Relaxed structures: Fm-3m Fe3Si(111) on I-42d SiO2(001)

5 cells of Fe3Si(111) on 3 of SiO2(001), with [1-21] along [110]; the film is strained by +4.5% and +0.6% in the plane and −2.8% along its normal. The learned potential PET-MAD placed the film on the substrate, for up to three pairs of terminations. DFT then relaxed up to 6 Å on each side of the interface, with the rest of the substrate held and the rest of the film rigid, and the same atoms of each slab alone.

The interface (60 Fe, 60 O and 50 Si atoms), relaxed in r2SCAN+rVV10:
170
Lattice="4.8856 4.8856 0 -9.7713 4.8856 0 0 0 43.2" pbc="T T F"
O -2.706 3.161 6.553
O 2.179 3.161 6.553
O -2.706 8.046 6.553
Si -7.086 4.274 7.44
Si -2.2 4.274 7.44
Si 2.685 4.274 7.44
O -5.567 4.529 7.856
O -0.682 4.529 7.856
O 4.204 4.529 7.856
O -7.985 5.303 8.3
O -3.099 5.303 8.3
O 1.787 5.303 8.3
Si -9.439 5.085 8.979
Si -4.553 5.085 8.979
Si 0.332 5.085 8.979
O -0.258 1.563 9.594
O -5.143 6.449 9.594
O -0.258 6.449 9.594
O -4.333 3.999 10.154
O 0.553 3.999 10.154
O -4.333 8.884 10.154
Si -4.828 2.606 10.787
Si 0.057 2.606 10.787
Si -4.828 7.492 10.787
O -3.687 1.95 11.718
O 1.199 1.95 11.718
O -1.257 2.931 11.655
O -3.687 6.835 11.718
O -6.142 7.817 11.655
O -1.257 7.817 11.655
Si -2.443 2.443 12.621
Si 2.443 2.443 12.621
Si -2.443 7.329 12.621
O -1.916 1.221 13.533
O -2.97 3.664 13.533
O 1.916 3.664 13.533
O -6.801 6.107 13.533
O -1.916 6.107 13.533
O -2.97 8.55 13.533
Si -7.328 4.886 14.445
Si -2.443 4.886 14.445
Si 2.443 4.886 14.445
O -6.107 4.359 15.357
O -1.221 4.359 15.357
O 3.664 4.359 15.357
O -8.55 5.413 15.357
O -3.664 5.413 15.357
O 1.221 5.413 15.357
Si 0 0 16.27
Si -4.886 4.886 16.27
Si 0 4.886 16.27
O -0.527 1.221 17.182
O -4.358 3.664 17.182
O 0.527 3.664 17.182
O -5.413 6.107 17.182
O -0.527 6.107 17.182
O -4.359 8.55 17.182
Si -4.886 2.443 18.094
Si 0 2.443 18.094
Si -4.886 7.329 18.094
O -3.65 1.918 18.953
O 1.224 1.905 19.005
O -6.092 3.052 18.955
O -3.634 6.884 19.04
O -1.201 2.921 19.053
O -6.095 7.759 19.079
Si -2.54 2.61 19.884
Si -2.387 7.426 19.915
Si 2.377 2.502 19.968
O -3.033 4.002 20.517
O 1.824 3.904 20.586
O -1.743 6.244 20.826
O -2.804 8.66 20.857
O -2.377 1.595 21.099
O -7.047 6.3 21.123
Si -2.42 5.012 21.612
Si 2.319 5 21.656
Si -7.305 4.922 21.918
O 3.76 4.655 22.199
O -3.61 5.563 22.513
O -1.339 4.309 22.619
O -6.01 4.512 22.848
O 1.216 5.056 22.891
O 0.585 2.451 22.965
O -8.489 4.897 23.023
O -5.021 7.465 23.171
Si 0.072 3.893 23.405
Si -5.057 9.075 23.411
Si -4.628 5.026 23.674
O -3.985 3.502 23.975
Fe 0.836 1.547 24.639
Fe -6.25 3.175 24.752
Fe -2.137 4.072 24.759
Fe 1.827 5.229 24.85
Fe -5.105 7.136 24.942
Fe -3.921 2.575 25.694
Fe 0.07 3.658 25.727
Fe 4.094 4.606 25.657
Fe -6.737 5.498 25.7
Fe -2.87 6.373 25.703
Fe 2.393 2.948 26.239
Fe -1.59 1.933 26.25
Fe -0.639 5.822 26.316
Fe -3.48 8.697 26.277
Fe -4.546 4.831 26.375
Si 0.734 1.273 27.109
Si -6.151 3.167 27.213
Si -2.252 4.163 27.229
Si 1.636 5.192 27.241
Si -5.155 7.087 27.292
Fe -3.91 2.53 28.037
Fe 3.944 4.518 28.034
Fe -6.843 5.439 28.033
Fe 0.021 3.488 28.066
Fe -2.905 6.405 28.052
Fe -1.663 1.863 28.797
Fe 2.286 2.831 28.788
Fe -4.588 4.772 28.818
Fe -0.662 5.749 28.812
Fe -3.591 8.661 28.8
Fe 0.604 1.158 29.53
Fe -2.327 4.104 29.594
Fe 1.587 5.073 29.588
Fe -5.259 7.025 29.606
Fe -1.354 7.996 29.587
Si -3.987 2.434 30.425
Si -0.078 3.411 30.425
Si 3.83 4.389 30.425
Si -6.918 5.366 30.425
Si -3.01 6.343 30.425
Fe -1.707 1.783 31.212
Fe 2.202 2.76 31.212
Fe -4.638 4.714 31.212
Fe -0.73 5.691 31.212
Fe -3.661 8.623 31.212
Fe 0.573 1.131 31.998
Fe -2.358 4.063 31.998
Fe 1.55 5.04 31.998
Fe -5.289 6.994 31.998
Fe -1.381 7.971 31.998
Fe -3.987 2.434 32.785
Fe -0.078 3.411 32.785
Fe 3.83 4.389 32.785
Fe -6.918 5.366 32.785
Fe -3.01 6.343 32.785
Si -1.707 1.783 33.572
Si 2.202 2.76 33.572
Si -4.638 4.714 33.572
Si -0.73 5.691 33.572
Si -3.661 8.623 33.572
Fe 0.573 1.131 34.358
Fe -2.358 4.063 34.358
Fe 1.55 5.04 34.358
Fe -5.289 6.994 34.358
Fe -1.381 7.971 34.358
Fe -3.987 2.434 35.145
Fe -0.078 3.411 35.145
Fe 3.83 4.389 35.145
Fe -6.918 5.366 35.145
Fe -3.01 6.343 35.145
Fe -1.707 1.783 35.932
Fe 2.202 2.76 35.932
Fe -4.638 4.714 35.932
Fe -0.73 5.691 35.932
Fe -3.661 8.623 35.932
Si 0.573 1.131 36.719
Si -2.358 4.063 36.719
Si 1.55 5.04 36.719
Si -5.289 6.994 36.719
Si -1.381 7.971 36.719

The strained slab of Fm-3m Fe3Si(111) alone (60 Fe and 20 Si atoms), relaxed in r2SCAN+rVV10:
80
Lattice="4.8856 4.8856 0 -9.7713 4.8856 0 0 0 25.6" pbc="T T F"
Fe 0.998 1.456 6.832
Fe -5.798 3.458 6.833
Fe -1.895 4.418 6.84
Fe 1.988 5.376 6.834
Fe -4.849 7.348 6.84
Fe -3.565 2.755 7.685
Fe 0.348 3.717 7.688
Fe 4.233 4.708 7.689
Fe -6.51 5.695 7.688
Fe -2.583 6.674 7.675
Fe -1.32 2.069 8.221
Fe 2.588 3.052 8.229
Fe -4.254 5.01 8.216
Fe -0.342 5.971 8.216
Fe -3.288 8.916 8.216
Si 0.945 1.407 9.241
Si -5.903 3.356 9.236
Si -1.992 4.329 9.244
Si 1.919 5.315 9.242
Si -4.925 7.268 9.246
Fe -3.648 2.683 10.015
Fe 0.268 3.662 10.02
Fe 4.175 4.643 10.022
Fe -6.575 5.615 10.018
Fe -2.667 6.591 10.01
Fe -1.398 2.007 10.78
Fe 2.516 2.98 10.781
Fe -4.325 4.933 10.776
Fe -0.421 5.912 10.778
Fe -3.347 8.841 10.778
Fe 0.851 1.319 11.571
Fe -5.988 3.275 11.572
Fe -2.08 4.253 11.576
Fe 1.828 5.229 11.572
Fe -5.009 7.182 11.576
Si -3.742 2.586 12.407
Si 0.167 3.563 12.407
Si 4.075 4.54 12.407
Si -6.673 5.517 12.407
Si -2.764 6.495 12.407
Fe -1.462 1.935 13.193
Fe 2.447 2.912 13.193
Fe -4.393 4.866 13.193
Fe -0.485 5.843 13.193
Fe -3.416 8.775 13.193
Fe 0.818 1.283 13.98
Fe -6.022 3.237 13.98
Fe -2.113 4.215 13.98
Fe 1.795 5.192 13.98
Fe -5.044 7.146 13.98
Fe -3.742 2.586 14.767
Fe 0.167 3.563 14.767
Fe 4.075 4.54 14.767
Fe -6.673 5.517 14.767
Fe -2.764 6.495 14.767
Si -1.462 1.935 15.553
Si 2.447 2.912 15.553
Si -4.393 4.866 15.553
Si -0.485 5.843 15.553
Si -3.416 8.775 15.553
Fe 0.818 1.283 16.34
Fe -6.022 3.237 16.34
Fe -2.113 4.215 16.34
Fe 1.795 5.192 16.34
Fe -5.044 7.146 16.34
Fe -3.742 2.586 17.127
Fe 0.167 3.563 17.127
Fe 4.075 4.54 17.127
Fe -6.673 5.517 17.127
Fe -2.764 6.495 17.127
Fe -1.462 1.935 17.914
Fe 2.447 2.912 17.914
Fe -4.393 4.866 17.914
Fe -0.485 5.843 17.914
Fe -3.416 8.775 17.914
Si 0.818 1.283 18.7
Si -6.022 3.237 18.7
Si -2.113 4.215 18.7
Si 1.795 5.192 18.7
Si -5.044 7.146 18.7

The interface (60 Fe, 60 O and 50 Si atoms), relaxed in r2SCAN+rVV10:
170
Lattice="4.8856 4.8856 0 -9.7713 4.8856 0 0 0 43.2" pbc="T T F"
O -2.706 3.161 6.55
O 2.179 3.161 6.55
O -2.706 8.046 6.55
Si -7.086 4.274 7.437
Si -2.2 4.274 7.437
Si 2.685 4.274 7.437
O -5.567 4.529 7.852
O -0.682 4.529 7.852
O 4.204 4.529 7.852
O -7.985 5.303 8.296
O -3.099 5.303 8.296
O 1.787 5.303 8.296
Si -9.439 5.085 8.975
Si -4.553 5.085 8.975
Si 0.332 5.085 8.975
O -0.258 1.563 9.591
O -5.143 6.449 9.591
O -0.258 6.449 9.591
O -4.333 3.999 10.15
O 0.553 3.999 10.15
O -4.333 8.884 10.15
Si -4.828 2.606 10.784
Si 0.057 2.606 10.784
Si -4.828 7.492 10.784
O -3.687 1.95 11.715
O 1.199 1.95 11.715
O -1.257 2.931 11.651
O -3.687 6.835 11.715
O -6.142 7.817 11.651
O -1.257 7.817 11.651
Si -2.443 2.443 12.617
Si 2.443 2.443 12.617
Si -2.443 7.329 12.617
O -1.916 1.221 13.529
O -2.97 3.664 13.529
O 1.916 3.664 13.529
O -6.801 6.107 13.529
O -1.916 6.107 13.529
O -2.97 8.55 13.529
Si -7.328 4.886 14.442
Si -2.443 4.886 14.442
Si 2.443 4.886 14.442
O -6.107 4.359 15.354
O -1.221 4.359 15.354
O 3.664 4.359 15.354
O -8.55 5.413 15.354
O -3.664 5.413 15.354
O 1.221 5.413 15.354
Si 0 0 16.266
Si -4.886 4.886 16.266
Si 0 4.886 16.266
O -0.527 1.221 17.178
O -4.358 3.664 17.178
O 0.527 3.664 17.178
O -5.413 6.107 17.178
O -0.527 6.107 17.178
O -4.359 8.55 17.178
Si -4.886 2.443 18.091
Si 0 2.443 18.091
Si -4.886 7.329 18.091
O -3.675 1.947 19.026
O -1.229 2.94 19
O -3.648 6.854 19
O -6.097 7.794 19.025
O -1.216 7.863 19
O 1.21 1.974 19.057
Si -2.504 2.603 19.92
Si -2.506 7.537 19.901
Si 2.409 2.572 19.961
O -7.881 4.027 20.598
O -2.989 4.016 20.55
O 2.014 3.984 20.625
O -2.16 1.588 21.114
O -6.97 6.412 21.134
O -2.17 6.509 21.084
Si -2.334 5.019 21.629
Si -7.17 4.934 21.733
Si 2.627 4.992 21.726
O -5.719 4.303 22.114
O -0.882 4.567 22.097
O 4.111 4.58 22.216
O -3.356 5.027 22.927
O 0.4 2.512 23.044
O 1.571 4.902 22.972
O -8.025 4.898 23.135
Si -4.658 4.016 23.328
Si 0.117 4.087 23.296
O -4.097 2.522 23.487
Si -4.753 9.426 23.589
O -4.502 7.791 23.872
Fe 1.398 6.02 24.728
Fe 0.052 2.125 24.827
Fe -2.58 5.094 24.82
Fe -6.751 4.16 24.892
Fe -6.068 7.658 24.962
Fe -3.553 7.274 25.55
Fe -4.459 3.468 25.582
Fe -0.443 4.392 25.6
Fe 3.579 5.193 25.592
Fe -7.662 6.192 25.791
Si -2.083 2.684 26.319
Si 1.744 3.695 26.343
Si -5.256 5.608 26.447
Si -1.231 6.575 26.4
Si -9.071 4.54 26.669
Fe -2.916 4.912 27.113
Fe 1.084 5.946 27.072
Fe -6.801 3.902 27.194
Fe -5.859 7.802 27.236
Fe 0.072 2.019 27.251
Fe -4.539 3.249 28.044
Fe -0.616 4.287 28.026
Fe 3.295 5.202 28.044
Fe -3.569 7.148 28.029
Fe -7.473 6.134 28.132
Fe -2.25 2.594 28.757
Fe 1.625 3.559 28.794
Fe -5.205 5.495 28.827
Fe -1.31 6.492 28.808
Fe -4.251 9.393 28.926
Si -0.017 1.896 29.635
Si -6.847 3.853 29.631
Si -2.941 4.83 29.584
Si 0.975 5.838 29.556
Si -5.892 7.75 29.644
Fe -4.596 3.178 30.451
Fe -0.688 4.155 30.451
Fe 3.221 5.132 30.451
Fe -7.528 6.109 30.451
Fe -3.619 7.086 30.451
Fe -2.316 2.526 31.238
Fe 1.592 3.504 31.238
Fe -5.248 5.458 31.238
Fe -1.339 6.435 31.238
Fe -4.27 9.366 31.238
Fe -0.036 1.875 32.025
Fe -6.876 3.829 32.025
Fe -2.968 4.806 32.025
Fe 0.941 5.784 32.025
Fe -5.899 7.738 32.025
Si -4.596 3.178 32.811
Si -0.688 4.155 32.811
Si 3.221 5.132 32.811
Si -7.528 6.109 32.811
Si -3.619 7.086 32.811
Fe -2.316 2.526 33.598
Fe 1.592 3.504 33.598
Fe -5.248 5.458 33.598
Fe -1.339 6.435 33.598
Fe -4.27 9.366 33.598
Fe -0.036 1.875 34.385
Fe -6.876 3.829 34.385
Fe -2.968 4.806 34.385
Fe 0.941 5.784 34.385
Fe -5.899 7.738 34.385
Fe -4.596 3.178 35.171
Fe -0.688 4.155 35.171
Fe 3.221 5.132 35.171
Fe -7.528 6.109 35.171
Fe -3.619 7.086 35.171
Si -2.316 2.526 35.958
Si 1.592 3.504 35.958
Si -5.248 5.458 35.958
Si -1.339 6.435 35.958
Si -4.27 9.366 35.958
Fe -0.036 1.875 36.745
Fe -6.876 3.829 36.745
Fe -2.968 4.806 36.745
Fe 0.941 5.784 36.745
Fe -5.899 7.738 36.745

The strained slab of Fm-3m Fe3Si(111) alone (60 Fe and 20 Si atoms), relaxed in r2SCAN+rVV10:
80
Lattice="4.8856 4.8856 0 -9.7713 4.8856 0 0 0 25.6" pbc="T T F"
Fe 0.169 2.118 6.921
Fe -6.67 4.073 6.921
Fe -2.762 5.05 6.921
Fe 1.147 6.027 6.921
Fe -5.693 7.981 6.921
Fe -4.408 3.405 7.663
Fe -0.499 4.382 7.663
Fe 3.409 5.359 7.663
Fe -7.339 6.336 7.663
Fe -3.431 7.313 7.663
Si -2.135 2.749 8.311
Si 1.774 3.726 8.311
Si -8.975 4.703 8.311
Si -5.066 5.68 8.311
Si -1.158 6.657 8.311
Fe 0.144 2.095 9.193
Fe -6.696 4.049 9.193
Fe -2.788 5.026 9.193
Fe 1.121 6.004 9.193
Fe -5.719 7.958 9.193
Fe -4.431 3.384 10.033
Fe -0.523 4.362 10.033
Fe 3.386 5.339 10.033
Fe -7.362 6.316 10.033
Fe -3.454 7.293 10.033
Fe -2.162 2.722 10.76
Fe 1.746 3.699 10.76
Fe -9.002 4.676 10.76
Fe -5.093 5.653 10.76
Fe -1.185 6.63 10.76
Si 0.119 2.068 11.583
Si -6.721 4.022 11.583
Si -2.812 4.999 11.583
Si 1.096 5.976 11.583
Si -5.744 7.93 11.583
Fe -4.443 3.369 12.407
Fe -0.534 4.346 12.407
Fe 3.374 5.323 12.407
Fe -7.374 6.3 12.407
Fe -3.465 7.277 12.407
Fe -2.163 2.718 13.193
Fe 1.746 3.695 13.193
Fe -9.002 4.672 13.193
Fe -5.094 5.649 13.193
Fe -1.185 6.626 13.193
Fe 0.117 2.066 13.98
Fe -6.723 4.02 13.98
Fe -2.814 4.998 13.98
Fe 1.094 5.975 13.98
Fe -5.745 7.929 13.98
Si -4.443 3.369 14.767
Si -0.534 4.346 14.767
Si 3.374 5.323 14.767
Si -7.374 6.3 14.767
Si -3.465 7.277 14.767
Fe -2.163 2.718 15.553
Fe 1.746 3.695 15.553
Fe -9.002 4.672 15.553
Fe -5.094 5.649 15.553
Fe -1.185 6.626 15.553
Fe 0.117 2.066 16.34
Fe -6.723 4.02 16.34
Fe -2.814 4.998 16.34
Fe 1.094 5.975 16.34
Fe -5.745 7.929 16.34
Fe -4.443 3.369 17.127
Fe -0.534 4.346 17.127
Fe 3.374 5.323 17.127
Fe -7.374 6.3 17.127
Fe -3.465 7.277 17.127
Si -2.163 2.718 17.914
Si 1.746 3.695 17.914
Si -9.002 4.672 17.914
Si -5.094 5.649 17.914
Si -1.185 6.626 17.914
Fe 0.117 2.066 18.7
Fe -6.723 4.02 18.7
Fe -2.814 4.998 18.7
Fe 1.094 5.975 18.7
Fe -5.745 7.929 18.7

The interface (60 Fe, 60 O and 50 Si atoms), relaxed in r2SCAN+rVV10:
170
Lattice="4.8856 4.8856 0 -9.7713 4.8856 0 0 0 44.8" pbc="T T F"
O -2.706 3.161 7.155
O 2.179 3.161 7.155
O -2.706 8.046 7.155
Si -7.086 4.274 8.042
Si -2.2 4.274 8.042
Si 2.685 4.274 8.042
O -5.567 4.529 8.457
O -0.682 4.529 8.457
O 4.204 4.529 8.457
O -7.985 5.303 8.901
O -3.099 5.303 8.901
O 1.787 5.303 8.901
Si -9.439 5.085 9.58
Si -4.553 5.085 9.58
Si 0.332 5.085 9.58
O -0.258 1.563 10.196
O -5.143 6.449 10.196
O -0.258 6.449 10.196
O -4.333 3.999 10.756
O 0.553 3.999 10.756
O -4.333 8.884 10.756
Si -4.828 2.606 11.389
Si 0.057 2.606 11.389
Si -4.828 7.492 11.389
O -3.687 1.95 12.32
O 1.199 1.95 12.32
O -1.257 2.931 12.256
O -3.687 6.835 12.32
O -6.142 7.817 12.256
O -1.257 7.817 12.256
Si -2.443 2.443 13.222
Si 2.443 2.443 13.222
Si -2.443 7.329 13.222
O -1.916 1.221 14.135
O -2.97 3.664 14.135
O 1.916 3.664 14.135
O -6.801 6.107 14.135
O -1.916 6.107 14.135
O -2.97 8.55 14.135
Si -7.328 4.886 15.047
Si -2.443 4.886 15.047
Si 2.443 4.886 15.047
O -6.107 4.359 15.959
O -1.221 4.359 15.959
O 3.664 4.359 15.959
O -8.55 5.413 15.959
O -3.664 5.413 15.959
O 1.221 5.413 15.959
Si 0 0 16.871
Si -4.886 4.886 16.871
Si 0 4.886 16.871
O -0.527 1.221 17.784
O -4.358 3.664 17.784
O 0.527 3.664 17.784
O -5.413 6.107 17.784
O -0.527 6.107 17.784
O -4.359 8.55 17.784
Si -4.886 2.443 18.696
Si 0 2.443 18.696
Si -4.886 7.329 18.696
O -3.673 1.922 19.634
O 1.23 1.891 19.581
O -1.215 2.946 19.621
O -3.661 6.827 19.61
O -6.105 7.833 19.628
O -1.224 7.892 19.58
Si -2.443 2.452 20.543
Si 2.396 2.492 20.514
Si -2.45 7.404 20.503
O 1.807 3.781 21.294
O -2.946 3.727 21.389
O -1.945 6.21 21.447
O -2.957 8.654 21.385
O -1.925 1.263 21.515
O -6.931 6.249 21.575
Si 2.454 4.844 22.322
Si -2.45 4.951 22.311
Si -7.385 4.943 22.393
O 3.709 4.07 23.033
O -1.159 4.503 23.163
O -3.704 5.398 23.234
O -6.152 4.478 23.311
O -8.674 5.269 23.336
O 1.347 5.323 23.401
Si -4.847 9.179 24.105
O -4.177 3.033 24.23
Si -4.774 4.576 24.187
Si 0.001 4.921 24.225
O -3.992 7.837 24.593
O 0.438 3.351 24.799
Si -3.353 6.697 25.724
Si -4.222 2.423 25.768
Si -0.782 3.381 25.999
Si 3.531 4.935 25.962
Si -7.023 5.626 25.986
Fe 1.832 2.984 26.282
Fe -1.073 5.784 26.26
Fe -4.859 5.077 26.478
Fe -3.941 9.027 26.562
Fe -2.188 1.964 26.81
Fe -6.487 3.266 27.064
Fe -2.737 4.29 27.315
Fe 1.13 5.17 27.286
Fe -5.694 7.319 27.253
Fe 0.229 1.399 27.433
Fe -4.38 2.61 28.1
Fe -3.363 6.623 28.102
Fe -0.484 3.595 28.218
Fe 3.406 4.576 28.199
Fe -7.271 5.516 28.24
Si -1.119 5.844 28.799
Si 1.782 2.945 28.897
Si -4.989 4.836 28.914
Si -2.106 1.923 29.046
Si -4.162 8.793 28.953
Fe -1.859 8.04 29.597
Fe -2.773 4.221 29.731
Fe 1.077 5.149 29.72
Fe -5.783 7.068 29.678
Fe 0.159 1.266 29.775
Fe -4.482 2.526 30.517
Fe -3.528 6.42 30.535
Fe -0.574 3.488 30.577
Fe 3.339 4.453 30.553
Fe -7.409 5.384 30.582
Fe -2.239 1.817 31.352
Fe 1.67 2.794 31.352
Fe -5.17 4.748 31.352
Fe -1.262 5.726 31.352
Fe -4.193 8.657 31.352
Si 0.041 1.166 32.138
Si -2.89 4.097 32.138
Si 1.018 5.074 32.138
Si -5.822 7.029 32.138
Si -1.913 8.006 32.138
Fe -4.519 2.469 32.925
Fe -0.61 3.446 32.925
Fe 3.298 4.423 32.925
Fe -7.45 5.4 32.925
Fe -3.542 6.377 32.925
Fe -2.239 1.817 33.712
Fe 1.67 2.794 33.712
Fe -5.17 4.748 33.712
Fe -1.262 5.726 33.712
Fe -4.193 8.657 33.712
Fe 0.041 1.166 34.499
Fe -2.89 4.097 34.499
Fe 1.018 5.074 34.499
Fe -5.822 7.029 34.499
Fe -1.913 8.006 34.499
Si -4.519 2.469 35.285
Si -0.61 3.446 35.285
Si 3.298 4.423 35.285
Si -7.45 5.4 35.285
Si -3.542 6.377 35.285
Fe -2.239 1.817 36.072
Fe 1.67 2.794 36.072
Fe -5.17 4.748 36.072
Fe -1.262 5.726 36.072
Fe -4.193 8.657 36.072
Fe 0.041 1.166 36.859
Fe -2.89 4.097 36.859
Fe 1.018 5.074 36.859
Fe -5.822 7.029 36.859
Fe -1.913 8.006 36.859
Fe -4.519 2.469 37.645
Fe -0.61 3.446 37.645
Fe 3.298 4.423 37.645
Fe -7.45 5.4 37.645
Fe -3.542 6.377 37.645

The strained slab of Fm-3m Fe3Si(111) alone (60 Fe and 20 Si atoms), relaxed in r2SCAN+rVV10:
80
Lattice="4.8856 4.8856 0 -9.7713 4.8856 0 0 0 25.6" pbc="T T F"
Si -4.408 2.714 7.011
Si -0.5 3.691 7.011
Si 3.409 4.668 7.011
Si -7.339 5.645 7.011
Si -3.431 6.623 7.011
Fe -2.148 2.044 7.435
Fe 1.76 3.021 7.435
Fe -5.08 4.975 7.435
Fe -1.171 5.952 7.435
Fe -4.103 8.884 7.435
Fe 0.121 1.383 8.305
Fe -2.81 4.315 8.305
Fe 1.099 5.292 8.305
Fe -5.741 7.246 8.305
Fe -1.833 8.223 8.305
Fe -4.474 2.652 9.286
Fe -0.566 3.629 9.286
Fe 3.343 4.606 9.286
Fe -7.405 5.583 9.286
Fe -3.497 6.56 9.286
Si -2.221 1.972 9.952
Si 1.688 2.949 9.952
Si -5.152 4.903 9.952
Si -1.244 5.881 9.952
Si -4.175 8.812 9.952
Fe 0.024 1.283 10.761
Fe -2.907 4.214 10.761
Fe 1.002 5.191 10.761
Fe -5.838 7.146 10.761
Fe -1.93 8.123 10.761
Fe -4.579 2.543 11.625
Fe -0.67 3.52 11.625
Fe 3.238 4.497 11.625
Fe -7.51 5.474 11.625
Fe -3.602 6.451 11.625
Fe -2.338 1.854 12.407
Fe 1.57 2.831 12.407
Fe -5.27 4.785 12.407
Fe -1.361 5.763 12.407
Fe -4.293 8.694 12.407
Si -0.059 1.202 13.193
Si -2.99 4.134 13.193
Si 0.919 5.111 13.193
Si -5.921 7.065 13.193
Si -2.013 8.042 13.193
Fe -4.619 2.505 13.98
Fe -0.71 3.483 13.98
Fe 3.198 4.46 13.98
Fe -7.55 5.437 13.98
Fe -3.641 6.414 13.98
Fe -2.338 1.854 14.767
Fe 1.57 2.831 14.767
Fe -5.27 4.785 14.767
Fe -1.361 5.763 14.767
Fe -4.293 8.694 14.767
Fe -0.059 1.202 15.553
Fe -2.99 4.134 15.553
Fe 0.919 5.111 15.553
Fe -5.921 7.065 15.553
Fe -2.013 8.042 15.553
Si -4.619 2.505 16.34
Si -0.71 3.483 16.34
Si 3.198 4.46 16.34
Si -7.55 5.437 16.34
Si -3.641 6.414 16.34
Fe -2.338 1.854 17.127
Fe 1.57 2.831 17.127
Fe -5.27 4.785 17.127
Fe -1.361 5.763 17.127
Fe -4.293 8.694 17.127
Fe -0.059 1.202 17.914
Fe -2.99 4.134 17.914
Fe 0.919 5.111 17.914
Fe -5.921 7.065 17.914
Fe -2.013 8.042 17.914
Fe -4.619 2.505 18.7
Fe -0.71 3.483 18.7
Fe 3.198 4.46 18.7
Fe -7.55 5.437 18.7
Fe -3.641 6.414 18.7
